Relaxed structures from a DFT study of these cases:
- N on Si's site with added H near the interface of SiO2 on Si(001)
- N on Si's site near the interface of SiO2 on Si(001)

They can include metastable forms and reference structures, such as a clean host or a free molecule. Learned potentials proposed many of the starting structures, and made any amorphous part.

A periodic cell (H7O86Si166, net moment 1 μB), relaxed in r2SCAN:
259
Lattice="12.1738 0 0 0 12.1738 0 -0.3008 0.1299 29.8115" pbc="T T T"
O 0.981 8.331 0.001
O 5.985 6.073 0.098
Si 9.368 11.252 0.106
O 3.826 1.396 0.208
Si 2.476 8.954 0.404
Si 2.276 0.93 0.536
O 10.427 10.092 0.473
Si 4.497 5.556 0.637
Si 11.74 7.681 0.63
Si 7.123 10.572 0.626
Si 5.304 1.927 0.696
Si 11.922 3.913 0.729
Si 7.472 6.621 0.668
Si 9.574 3.287 0.888
O 9.885 0.307 1.009
Si 2.337 10.989 1.676
Si 3.533 7.343 1.824
Si 6.128 0.087 1.926
Si 1.13 2.438 1.947
Si 7.212 8.593 1.926
Si 10.918 9.437 1.919
Si 8.426 4.969 2.031
Si 12.115 5.872 1.981
Si 4.838 3.741 2.07
Si 9.673 1.398 2.215
Si 4.186 11.567 3.144
Si 5.34 8.012 3.243
Si 0.528 10.426 3.155
Si 2.936 3.143 3.312
Si 1.778 6.644 3.257
Si 9.047 9.098 3.324
Si 7.818 0.698 3.438
Si 11.593 1.784 3.444
Si 6.659 4.289 3.412
Si 10.259 5.559 3.383
Si 1.14 8.56 4.533
Si 3.557 1.225 4.564
Si 6.011 6.181 4.649
Si 4.76 9.81 4.626
Si 10.886 3.679 4.687
Si 2.384 4.92 4.718
Si 8.45 10.965 4.666
Si -0.039 12.113 4.721
Si 7.219 2.493 4.798
Si 9.658 7.349 4.752
Si 1.789 0.612 6.018
Si 5.343 1.84 6.025
Si 0.536 4.298 6.029
Si 4.216 5.535 6.042
Si 11.529 7.988 5.997
Si 2.94 9.161 5.971
Si 6.6 10.375 6.008
Si 10.268 11.556 6.043
Si 9.084 3.083 6.091
Si 7.821 6.74 6.072
Si -0.04 6.15 7.337
Si 9.672 1.224 7.397
Si 1.151 2.456 7.37
Si 4.788 3.683 7.386
Si 8.452 4.912 7.433
Si 3.582 7.362 7.379
Si 7.208 8.569 7.408
Si 10.885 9.758 7.419
Si 2.362 10.967 7.382
Si 5.989 12.197 7.382
Si 7.824 0.645 8.738
Si 11.501 1.833 8.739
Si 2.964 3.08 8.744
Si 1.76 6.727 8.732
Si 6.612 4.281 8.768
Si 10.388 5.559 8.835
Si 5.396 7.945 8.77
Si 9.035 9.165 8.768
Si 0.537 10.389 8.761
Si 4.174 11.574 8.751
H 11.667 5.92 9.792
Si 3.558 1.244 10.097
Si 7.224 2.459 10.121
Si 10.892 3.628 10.135
Si 2.356 4.896 10.11
Si 5.974 6.096 10.138
Si 1.112 8.538 10.091
Si 4.78 9.766 10.123
Si 8.43 11.008 10.11
Si -0.072 12.215 10.126
Si 9.595 7.347 10.16
Si 2.938 9.132 11.445
Si 1.745 0.657 11.492
Si 5.384 1.844 11.454
Si 9.043 3.09 11.484
Si 0.56 4.255 11.484
Si 4.154 5.492 11.521
Si 7.789 6.682 11.524
Si 11.459 7.935 11.466
Si 6.604 10.397 11.47
Si 10.256 11.626 11.466
Si 9.677 1.292 12.839
Si -0.047 6.097 12.806
Si 7.178 8.554 12.805
Si 10.831 9.773 12.787
Si 2.329 10.956 12.777
Si 5.991 12.223 12.838
Si 1.192 2.476 12.91
Si 4.8 3.638 12.855
Si 8.44 4.867 12.927
Si 3.524 7.345 12.86
Si 8.986 9.198 14.133
Si 0.498 10.33 14.107
Si 4.136 11.549 14.143
Si 7.824 0.743 14.175
Si 11.495 1.902 14.226
Si 10.351 5.511 14.197
Si 5.362 7.979 14.18
Si 3.052 3.006 14.302
Si 6.572 4.225 14.287
Si 1.724 6.693 14.252
Si 9.716 7.401 15.449
Si -0.103 12.156 15.439
Si 5.971 6.163 15.502
Si 8.363 11.063 15.453
Si 3.589 1.097 15.643
Si 10.92 3.713 15.648
Si 2.5 4.89 15.608
Si 1.045 8.543 15.569
Si 4.768 9.782 15.568
Si 7.148 2.392 15.758
Si 7.939 6.59 16.665
Si 10.274 11.438 16.738
Si 1.772 0.104 16.826
Si 2.823 9.351 16.835
Si 6.437 10.926 16.796
Si 8.887 3.553 16.9
Si 0.681 4.323 16.937
Si 11.247 8.462 16.902
Si 5.538 1.048 17.012
Si 4.299 5.572 17.028
O 8.287 5.063 17.148
O 10.727 9.957 17.273
O 2.312 10.818 17.34
O 0.406 5.784 17.607
H 4.787 4.346 17.73
H 10.027 0.15 17.908
O 7.841 7.622 17.926
O 1.267 0.765 18.226
O 1.039 3.353 18.204
O 3.061 8.423 18.18
O 6.884 10.16 18.193
O 9.233 3.101 18.439
O 11.348 7.845 18.412
Si 4.138 7.3 18.668
Si 7.025 8.675 18.831
Si 11.715 6.343 18.85
O 10.375 5.466 18.99
O 5.531 8.076 18.979
Si 1.588 2.1 19.062
Si 4.611 1.355 19.212
O 3.2 2.2 19.25
Si 9.672 4.15 19.605
O 4.332 12.028 19.809
O 3.71 6.716 20.147
O 5.625 2.146 20.201
O 0.425 6.321 20.183
O 7.832 8.812 20.221
O 8.402 4.645 20.443
O 0.795 1.99 20.47
O 10.765 3.422 20.509
H 2.137 11.011 20.588
O 6.066 5.721 20.802
O 10.596 0.877 21.141
O 8.007 1.481 21.075
H 2.41 7.961 21.103
O 8.717 11.152 21.121
Si 3.467 11.395 21.054
Si 11.541 2.203 21.197
Si 4.703 6.359 21.401
Si 6.558 2.036 21.517
Si 7.269 4.931 21.533
Si 8.126 9.705 21.539
Si 9.113 0.446 21.646
Si 0.544 6.933 21.67
O 4.214 10.103 21.68
O 1.723 8.029 21.774
O 6.733 3.523 22.133
O 11.324 7.643 22.059
O 3.352 0.356 22.207
O 5.069 7.706 22.204
O 4.002 5.248 22.338
O 6.728 9.831 22.33
O 9.207 9.044 22.52
O 5.87 1.075 22.637
O 0.783 5.665 22.647
Si 5.24 9.266 22.593
O 11.776 2.653 22.733
O 7.777 5.852 22.767
Si 4.344 1.137 23.209
O 3.907 2.687 23.172
O 9.969 4.58 23.203
Si 10.399 8.239 23.226
O 9.026 0.534 23.263
Si 3.878 4.231 23.592
Si 10.995 3.516 23.859
Si 8.955 5.659 23.861
O 9.74 7.045 24.11
Si 1.077 5.301 24.185
O 11.298 9.151 24.225
O 4.982 9.434 24.192
O 2.455 4.491 24.301
O 11.298 0.243 24.459
Si 9.846 0.936 24.588
O 4.254 0.451 24.681
O -0.097 4.326 24.747
O 5.046 4.51 24.687
O 10.087 2.525 24.752
O 1.144 6.666 25.032
O 1.701 11.999 24.959
O 4.811 7.053 25.127
O 8.385 5.115 25.263
Si 5.438 8.508 25.447
O 7.066 8.493 25.596
Si 0.224 12.164 25.602
Si 11.185 9.383 25.834
Si 3.092 12.279 25.756
O 9.061 0.441 25.888
Si 4.949 5.623 25.86
O 9.591 9.432 26.091
O -0.24 10.757 26.299
Si 1.122 7.379 26.48
O 2.265 8.525 26.5
O 0.318 1.325 26.56
O 11.868 8.14 26.638
Si 8.075 9.265 26.612
O 2.916 1.399 26.725
Si 7.751 5.076 26.741
O 3.315 11.008 26.726
O 3.676 5.264 26.768
O 6.282 5.748 26.753
O 7.454 10.75 26.812
O 4.824 8.975 26.876
O 7.462 3.553 27.179
Si 8.277 12.094 27.177
Si 3.329 9.481 27.251
Si 1.563 1.933 27.451
O 1.755 3.554 27.61
O 1.385 6.213 27.595
O 7.271 1.035 27.753
Si 2.478 5.012 27.813
O 8.738 5.874 27.755
O 8.175 8.47 28.015
Si 7.292 2.516 28.398
O 9.327 11.729 28.353
Si 8.746 7.153 28.786
O 3.029 9.385 28.842
O 1.28 1.216 28.879
H -0.151 4.282 29.132
O 5.901 2.616 29.239
H 6.031 10.493 29.196
O 8.571 2.795 29.341
O 3.164 5.156 29.277
O 10.277 7.424 29.318

A periodic cell (H7O86Si166, charge +1), relaxed in r2SCAN:
259
Lattice="12.1738 0 0 0 12.1738 0 -0.3008 0.1299 29.8115" pbc="T T T"
O 5.97 6.065 0.093
Si 9.36 11.247 0.098
O 3.807 1.385 0.207
Si 2.463 8.949 0.391
Si 2.256 0.923 0.527
O 10.415 10.082 0.465
Si 4.481 5.549 0.626
Si 11.729 7.675 0.617
Si 7.114 10.562 0.612
Si 5.287 1.92 0.684
Si 11.905 3.906 0.718
Si 7.458 6.613 0.655
Si 9.557 3.279 0.879
O 9.881 0.293 1.014
Si 2.32 10.981 1.668
Si 3.515 7.338 1.811
Si 6.111 0.075 1.908
Si 1.112 2.433 1.937
Si 7.199 8.584 1.915
Si 10.906 9.428 1.908
Si 8.411 4.963 2.021
Si 12.101 5.866 1.97
Si 4.818 3.733 2.058
Si 9.658 1.392 2.207
Si 0.512 10.417 3.149
Si 4.171 11.558 3.133
Si 1.762 6.641 3.245
Si 5.319 8.011 3.224
Si 2.915 3.139 3.302
Si 9.035 9.086 3.311
Si 7.798 0.685 3.419
Si 11.579 1.782 3.437
Si 6.638 4.284 3.395
Si 10.244 5.555 3.371
Si 3.542 1.219 4.548
Si 1.122 8.55 4.529
Si 5.981 6.179 4.622
Si 4.747 9.802 4.616
Si 8.43 10.951 4.646
Si 10.87 3.679 4.676
Si 2.362 4.918 4.707
Si 9.649 7.342 4.747
Si 12.122 12.108 4.709
Si 7.194 2.479 4.771
Si 1.778 0.606 6.006
Si 5.325 1.831 6.01
Si 0.516 4.306 6.026
Si 4.194 5.531 6.027
Si 7.785 6.745 6.034
Si 11.52 7.975 6.008
Si 2.925 9.158 5.961
Si 6.589 10.365 5.999
Si 10.252 11.535 6.017
Si 9.056 3.07 6.056
Si 1.141 2.461 7.348
Si 9.634 1.201 7.353
Si 4.766 3.677 7.367
Si 8.394 4.903 7.378
Si -0.064 6.135 7.371
Si 3.567 7.357 7.367
Si 7.201 8.56 7.403
Si 10.876 9.756 7.414
Si 2.355 10.966 7.374
Si 5.975 12.189 7.367
Si 7.808 0.626 8.724
Si 11.482 1.794 8.677
Si 2.954 3.063 8.733
Si 10.235 5.578 8.692
Si 1.749 6.746 8.741
Si 4.168 11.568 8.743
Si 6.583 4.274 8.752
Si 5.385 7.943 8.764
Si 9.04 9.147 8.767
Si 0.529 10.4 8.753
Si 10.59 3.597 9.877
Si -0.084 0.051 10.129
Si 3.555 1.238 10.091
Si 7.182 2.441 10.097
Si 2.443 4.926 10.08
Si 6.001 6.103 10.129
Si 9.633 7.317 10.148
Si 1.132 8.563 10.096
Si 4.787 9.768 10.118
Si 8.428 10.995 10.101
H 11.804 3.837 10.887
Si 1.749 0.661 11.484
Si 5.368 1.837 11.459
Si 8.977 3.078 11.489
Si 4.206 5.512 11.543
Si 7.816 6.689 11.518
Si 11.488 7.941 11.454
Si 2.955 9.145 11.452
Si 6.609 10.398 11.468
Si 10.251 11.621 11.459
Si 0.885 4.384 11.711
Si 9.691 1.292 12.828
Si 7.191 8.557 12.802
Si 10.836 9.77 12.78
Si 2.34 10.966 12.783
Si 6.001 12.224 12.839
Si 4.824 3.64 12.866
Si 8.447 4.88 12.929
Si -0.025 6.17 12.878
Si 3.544 7.363 12.872
Si 1.253 2.441 12.978
Si 8.996 9.199 14.132
Si 0.506 10.33 14.102
Si 7.835 0.752 14.172
Si 11.499 1.915 14.232
Si 10.36 5.503 14.212
Si 5.384 7.988 14.19
Si 4.15 11.558 14.151
Si 6.591 4.229 14.302
Si 1.771 6.724 14.303
Si 3.106 3.012 14.351
Si 8.378 11.07 15.447
Si -0.09 12.158 15.431
Si 5.983 6.169 15.511
Si 9.726 7.406 15.452
Si 2.524 4.899 15.64
Si 1.06 8.57 15.595
Si 4.784 9.792 15.576
Si 3.622 1.095 15.67
Si 10.937 3.715 15.666
Si 7.164 2.391 15.768
Si 7.951 6.592 16.674
Si 10.285 11.45 16.737
Si 1.783 0.119 16.831
Si 6.459 10.931 16.802
Si 8.899 3.552 16.912
Si 11.252 8.47 16.912
Si 2.842 9.372 16.854
Si 5.566 1.048 17.037
Si 0.696 4.337 16.959
O 8.299 5.062 17.141
Si 4.323 5.582 17.052
O 10.734 9.967 17.268
O 2.332 10.841 17.354
O 0.406 5.803 17.603
H 4.814 4.353 17.744
H 10.04 0.168 17.9
O 7.858 7.623 17.931
O 1.248 0.792 18.21
O 1.05 3.376 18.229
O 3.075 8.434 18.188
O 6.915 10.16 18.189
O 9.246 3.101 18.446
O 11.342 7.852 18.418
Si 4.152 7.314 18.685
Si 7.045 8.678 18.84
Si 11.717 6.352 18.859
O 10.383 5.465 18.986
O 5.547 8.09 18.977
Si 1.589 2.107 19.074
Si 4.616 1.352 19.231
O 3.203 2.191 19.242
Si 9.682 4.152 19.616
O 4.339 12.021 19.81
O 5.621 2.152 20.215
O 0.433 6.332 20.184
O 3.72 6.726 20.154
O 7.848 8.812 20.228
O 8.406 4.648 20.441
O 0.8 1.985 20.478
O 10.78 3.428 20.513
H 2.141 11.012 20.585
O 6.068 5.717 20.801
O 10.595 0.881 21.137
O 8.004 1.477 21.067
H 2.418 7.968 21.126
O 8.725 11.151 21.123
Si 3.47 11.389 21.058
Si 11.544 2.202 21.207
Si 4.71 6.356 21.411
Si 6.563 2.037 21.528
Si 7.275 4.932 21.536
Si 8.132 9.708 21.549
Si 9.114 0.448 21.646
Si 0.544 6.938 21.678
O 4.212 10.091 21.675
O 1.722 8.034 21.788
O 6.746 3.524 22.139
O 11.32 7.646 22.055
O 3.36 0.352 22.207
O 5.081 7.702 22.21
O 4.001 5.245 22.337
O 6.727 9.836 22.326
O 9.204 9.044 22.535
O 5.874 1.077 22.646
O 0.777 5.664 22.646
Si 5.243 9.264 22.596
O 11.777 2.649 22.742
O 7.783 5.859 22.763
Si 4.346 1.137 23.214
O 3.905 2.685 23.168
O 9.965 4.572 23.203
Si 10.401 8.237 23.231
O 9.021 0.545 23.26
Si 3.873 4.228 23.592
Si 10.993 3.514 23.866
Si 8.957 5.657 23.861
O 9.748 7.038 24.113
Si 1.072 5.301 24.186
O 11.302 9.147 24.228
O 4.981 9.434 24.193
O 2.45 4.489 24.299
O 11.287 0.234 24.457
Si 9.839 0.936 24.589
O 4.249 0.453 24.686
O 5.041 4.507 24.686
O 10.087 2.523 24.761
O -0.101 4.328 24.752
O 1.141 6.667 25.03
O 1.695 11.997 24.957
O 4.802 7.051 25.128
O 8.378 5.113 25.259
Si 5.433 8.505 25.447
O 7.061 8.486 25.593
Si 0.217 12.16 25.599
Si 11.182 9.382 25.836
Si 3.084 12.278 25.757
O 9.046 0.441 25.884
Si 4.941 5.621 25.86
O 9.586 9.43 26.089
O -0.244 10.756 26.302
Si 1.115 7.378 26.477
O 2.26 8.523 26.5
O 0.306 1.324 26.554
O 11.862 8.139 26.642
Si 8.071 9.26 26.606
O 2.905 1.397 26.728
Si 7.741 5.069 26.735
O 3.309 11.008 26.727
O 3.669 5.258 26.769
O 6.274 5.743 26.754
O 7.446 10.742 26.812
O 4.82 8.974 26.876
O 7.451 3.545 27.172
Si 3.325 9.481 27.247
Si 8.265 12.09 27.172
Si 1.549 1.932 27.444
O 1.739 3.552 27.608
O 1.375 6.212 27.593
O 7.253 1.025 27.752
Si 2.466 5.008 27.805
O 8.73 5.861 27.753
O 8.169 8.465 28.011
O 9.317 11.733 28.349
Si 7.274 2.509 28.388
Si 8.736 7.144 28.774
O 3.023 9.384 28.84
O 1.26 1.215 28.875
H -0.166 4.276 29.122
O 5.884 2.613 29.232
H 6.022 10.475 29.184
O 8.55 2.785 29.339
O 3.146 5.148 29.274
O 10.264 7.413 29.314
O 0.667 8.456 29.804

A periodic cell (H7O86Si166, net moment 1 μB), relaxed in r2SCAN:
259
Lattice="12.1738 0 0 0 12.1738 0 -0.3008 0.1299 29.8115" pbc="T T T"
O 5.961 6.06 0.087
Si 9.352 11.248 0.102
O 3.799 1.385 0.201
Si 2.451 8.947 0.393
Si 2.249 0.922 0.532
O 10.412 10.087 0.465
Si 4.473 5.547 0.63
Si 11.721 7.675 0.622
Si 7.106 10.563 0.615
Si 5.278 1.918 0.686
Si 11.898 3.906 0.722
Si 7.447 6.61 0.657
Si 9.549 3.28 0.883
O 9.871 0.301 1.006
Si 2.312 10.979 1.671
Si 3.502 7.337 1.809
Si 6.102 0.075 1.911
Si 1.105 2.432 1.942
Si 7.186 8.582 1.912
Si 10.898 9.428 1.911
Si 8.402 4.963 2.024
Si 12.092 5.866 1.973
Si 4.809 3.732 2.06
Si 9.65 1.393 2.21
Si 4.162 11.56 3.139
Si 5.303 8.012 3.219
Si 0.505 10.415 3.154
Si 2.908 3.139 3.308
Si 1.752 6.639 3.25
Si 9.023 9.08 3.307
Si 7.791 0.685 3.421
Si 11.57 1.78 3.442
Si 6.629 4.284 3.399
Si 10.236 5.553 3.376
Si 1.113 8.548 4.535
Si 3.533 1.22 4.556
Si 5.962 6.185 4.615
Si 4.737 9.801 4.62
Si 8.421 10.944 4.64
Si 10.861 3.676 4.682
Si 2.351 4.917 4.715
Si 9.636 7.341 4.748
Si 12.113 12.105 4.713
Si 7.189 2.48 4.774
Si 1.767 0.609 6.012
Si 5.32 1.835 6.016
Si 0.506 4.304 6.037
Si 4.186 5.53 6.032
Si 7.761 6.746 6.022
Si 11.51 7.969 6.012
Si 2.917 9.155 5.969
Si 6.582 10.365 6.001
Si 10.237 11.529 6.011
Si 9.048 3.069 6.063
Si 9.634 1.195 7.351
Si 1.13 2.459 7.362
Si 4.76 3.679 7.378
Si 8.381 4.915 7.367
Si 12.096 6.134 7.383
Si 3.559 7.354 7.377
Si 7.196 8.56 7.401
Si 10.871 9.755 7.413
Si 2.347 10.967 7.377
Si 5.972 12.191 7.371
Si 7.807 0.631 8.727
Si 11.458 1.8 8.676
Si 2.943 3.074 8.741
Si 10.207 5.565 8.676
Si 4.162 11.572 8.746
Si 6.586 4.275 8.754
Si 1.744 6.732 8.751
Si 5.386 7.941 8.767
Si 9.037 9.143 8.77
Si 0.522 10.4 8.758
Si 10.547 3.593 9.839
Si -0.088 0.06 10.125
Si 3.54 1.24 10.093
Si 7.178 2.442 10.107
Si 2.456 4.929 10.106
Si 6.02 6.108 10.134
Si 9.65 7.311 10.14
Si 1.134 8.56 10.097
Si 4.787 9.769 10.118
Si 8.428 10.997 10.098
H 11.818 3.93 10.832
Si 1.739 0.665 11.49
Si 5.356 1.837 11.454
Si 8.978 3.078 11.468
Si 4.22 5.517 11.536
Si 7.838 6.689 11.514
Si 11.499 7.928 11.46
Si 2.959 9.145 11.454
Si 6.611 10.399 11.467
Si 10.252 11.623 11.458
Si 0.917 4.381 11.737
Si 9.696 1.303 12.82
Si 7.2 8.556 12.798
Si 10.844 9.768 12.774
Si 2.345 10.969 12.782
Si 6 12.228 12.835
Si 4.823 3.643 12.863
Si 8.463 4.872 12.922
Si 0.009 6.165 12.885
Si 3.55 7.361 12.873
Si 1.27 2.454 12.981
Si 9.005 9.199 14.128
Si 0.513 10.33 14.101
Si 7.842 0.754 14.163
Si 11.513 1.913 14.222
Si 10.376 5.507 14.2
Si 5.392 7.99 14.186
Si 4.155 11.561 14.154
Si 6.599 4.228 14.291
Si 1.775 6.739 14.313
Si 3.112 3.008 14.352
Si 9.739 7.406 15.448
Si 8.389 11.073 15.439
Si -0.077 12.159 15.429
Si 5.995 6.168 15.506
Si 2.533 4.903 15.636
Si 1.075 8.585 15.607
Si 4.793 9.793 15.577
Si 3.639 1.102 15.675
Si 10.951 3.715 15.657
Si 7.176 2.393 15.762
Si 7.964 6.59 16.667
Si 10.295 11.453 16.729
Si 1.797 0.126 16.828
Si 6.474 10.928 16.799
Si 8.916 3.553 16.901
Si 11.261 8.478 16.91
Si 2.852 9.388 16.863
Si 5.583 1.043 17.035
Si 0.705 4.339 16.954
Si 4.331 5.587 17.047
O 8.315 5.063 17.144
O 10.732 9.971 17.275
O 2.358 10.859 17.375
O 0.403 5.804 17.602
H 4.825 4.37 17.761
H 10.046 0.173 17.891
O 7.864 7.612 17.934
O 1.247 0.802 18.205
O 1.061 3.39 18.238
O 3.087 8.447 18.2
O 6.928 10.155 18.19
O 9.259 3.104 18.442
O 11.347 7.859 18.421
Si 4.161 7.317 18.679
Si 7.054 8.673 18.836
Si 11.72 6.358 18.855
O 10.385 5.476 19.004
O 5.556 8.088 18.991
Si 1.594 2.112 19.069
Si 4.627 1.351 19.222
O 3.208 2.184 19.247
Si 9.687 4.154 19.611
O 4.355 12.022 19.818
O 5.62 2.155 20.221
O 0.44 6.337 20.181
O 3.724 6.726 20.151
O 7.858 8.806 20.228
O 8.408 4.638 20.442
O 0.804 1.987 20.477
O 10.78 3.429 20.518
H 2.148 11.014 20.58
O 6.071 5.711 20.805
O 10.598 0.88 21.14
O 8.005 1.472 21.07
H 2.418 7.966 21.121
O 8.732 11.147 21.128
Si 3.478 11.389 21.054
Si 11.548 2.203 21.203
Si 4.712 6.355 21.405
Si 6.564 2.035 21.529
Si 7.278 4.927 21.536
Si 8.136 9.703 21.546
Si 9.117 0.446 21.646
Si 0.548 6.935 21.675
O 4.214 10.089 21.677
O 1.734 8.023 21.797
O 6.751 3.52 22.146
O 11.327 7.645 22.057
O 3.361 0.347 22.209
O 5.084 7.698 22.212
O 4.001 5.244 22.334
O 6.73 9.832 22.324
O 9.205 9.04 22.538
O 0.774 5.658 22.644
Si 5.245 9.261 22.593
O 5.876 1.076 22.65
O 11.78 2.644 22.741
O 7.787 5.855 22.763
Si 4.346 1.135 23.214
O 3.905 2.683 23.168
O 9.967 4.567 23.206
Si 10.404 8.233 23.231
O 9.022 0.543 23.261
Si 3.874 4.228 23.588
Si 10.997 3.508 23.866
Si 8.959 5.652 23.863
O 9.753 7.033 24.114
Si 1.072 5.298 24.183
O 11.302 9.146 24.229
O 4.982 9.433 24.191
O 2.451 4.489 24.296
O 11.288 0.229 24.457
Si 9.841 0.932 24.59
O 4.248 0.453 24.686
O 5.04 4.507 24.684
O 10.092 2.518 24.762
O -0.098 4.323 24.751
O 1.138 6.665 25.025
O 1.694 11.993 24.956
O 4.797 7.05 25.125
O 8.377 5.109 25.26
Si 5.431 8.502 25.445
O 7.059 8.484 25.591
Si 0.216 12.156 25.6
Si 11.179 9.378 25.837
Si 3.083 12.275 25.757
O 9.048 0.437 25.884
Si 4.938 5.619 25.858
O 9.584 9.426 26.087
O -0.246 10.752 26.303
Si 1.114 7.375 26.474
O 2.258 8.52 26.493
O 0.306 1.32 26.552
O 11.86 8.134 26.64
Si 8.067 9.258 26.607
O 2.902 1.393 26.728
Si 7.739 5.068 26.736
O 6.272 5.746 26.749
O 3.308 11.003 26.723
O 3.666 5.255 26.765
O 7.444 10.742 26.804
O 4.816 8.97 26.874
O 7.442 3.545 27.172
Si 3.321 9.476 27.248
Si 8.261 12.088 27.172
Si 1.547 1.927 27.448
O 1.737 3.548 27.602
O 1.374 6.207 27.587
O 7.25 1.027 27.743
Si 2.464 5.004 27.805
O 8.726 5.863 27.752
O 8.162 8.463 28.009
O 9.31 11.728 28.349
Si 7.267 2.508 28.39
Si 8.728 7.143 28.781
O 3.013 9.38 28.836
O 1.254 1.211 28.874
H -0.173 4.274 29.125
O 5.875 2.607 29.228
H 6.022 10.482 29.18
O 8.544 2.786 29.337
O 3.142 5.144 29.271
O 10.257 7.416 29.312
O 0.655 8.457 29.798
